Relaxed structures: In0.875Ga0.125As/InP on In0.75Al0.25As(001)

Each layer is strained to the substrate's lattice, and an alloy is one quasirandom cell.

A superlattice of the two layers (As24Ga3In45P24), relaxed in r2SCAN:
96
Lattice="8.4584 0 0 0 8.4584 0 0 0 35.5864" pbc="T T T"
In 0.005 0.004 0.73
In 4.223 0.004 0.741
In 0.004 4.224 0.739
Ga 4.224 4.225 0.741
As 2.212 4.215 2.193
As 6.245 4.223 2.173
As 2.111 0.014 2.28
As 6.346 0.005 2.259
In 2.132 2.137 3.816
In 6.326 2.136 3.77
In 2.13 6.322 3.762
In 6.325 6.322 3.753
As 8.435 2.122 5.336
As 4.232 6.343 5.315
As 8.453 6.333 5.287
As 4.253 2.114 5.365
In 8.431 4.25 6.868
In 4.254 4.251 6.877
In 4.252 8.435 6.882
In 8.431 8.433 6.876
As 2.121 0 8.394
As 2.112 4.229 8.366
As 6.343 4.327 8.463
As 6.33 8.356 8.49
In 2.137 2.132 9.92
In 6.326 2.128 9.919
In 2.131 6.327 9.918
Ga 6.326 6.322 9.92
As 8.358 6.342 11.323
As 0.002 2.111 11.418
As 4.326 6.252 11.406
As 4.233 2.211 11.501
Ga 4.257 4.253 12.896
In 8.441 4.253 12.906
In 4.252 8.436 12.905
In 8.435 8.43 12.91
As 2.22 4.259 14.32
As 6.245 4.235 14.368
As 2.116 8.437 14.419
As 6.342 8.456 14.47
In 2.139 2.144 15.903
In 6.322 2.143 15.96
In 2.139 6.32 15.953
In 6.322 6.318 15.969
As 0.016 2.14 17.458
As 4.214 2.121 17.506
As 0.006 6.321 17.479
As 4.226 6.34 17.529
In 0.006 0.007 19.001
In 0.006 4.225 19.047
In 4.226 0.007 19.052
In 4.225 4.225 19.064
P 2.103 0.003 20.483
P 6.357 0.005 20.473
P 2.11 4.228 20.503
P 6.349 4.226 20.492
In 2.111 2.111 21.94
In 6.349 2.111 21.935
In 2.111 6.349 21.936
In 6.349 6.349 21.927
P 4.231 2.113 23.377
P 8.457 2.114 23.384
P 4.232 6.346 23.373
P 8.457 6.345 23.38
In 0 0 24.823
In 4.23 0 24.821
In -0.001 4.23 24.824
In 4.23 4.231 24.822
P 2.114 0 26.263
P 6.345 0 26.264
P 2.113 4.23 26.27
P 6.346 4.23 26.271
In 2.111 2.11 27.711
In 6.348 2.11 27.712
In 2.111 6.349 27.711
In 6.348 6.349 27.712
P 4.23 2.109 29.147
P 4.229 6.349 29.146
P 0 2.102 29.165
P 0 6.357 29.164
In -0.001 -0.001 30.64
In 4.23 -0.001 30.596
In -0.001 4.23 30.587
In 4.23 4.23 30.576
P 2.119 4.23 32.016
P 6.339 4.231 32.02
P 2.138 8.457 32.069
P 6.32 8.457 32.073
In 2.139 2.139 33.484
In 6.318 2.139 33.488
In 2.139 6.319 33.488
In 6.319 6.319 33.495
P 0.001 2.117 34.883
P 0.003 6.34 34.893
P 4.227 2.221 34.98
P 4.225 6.237 34.989
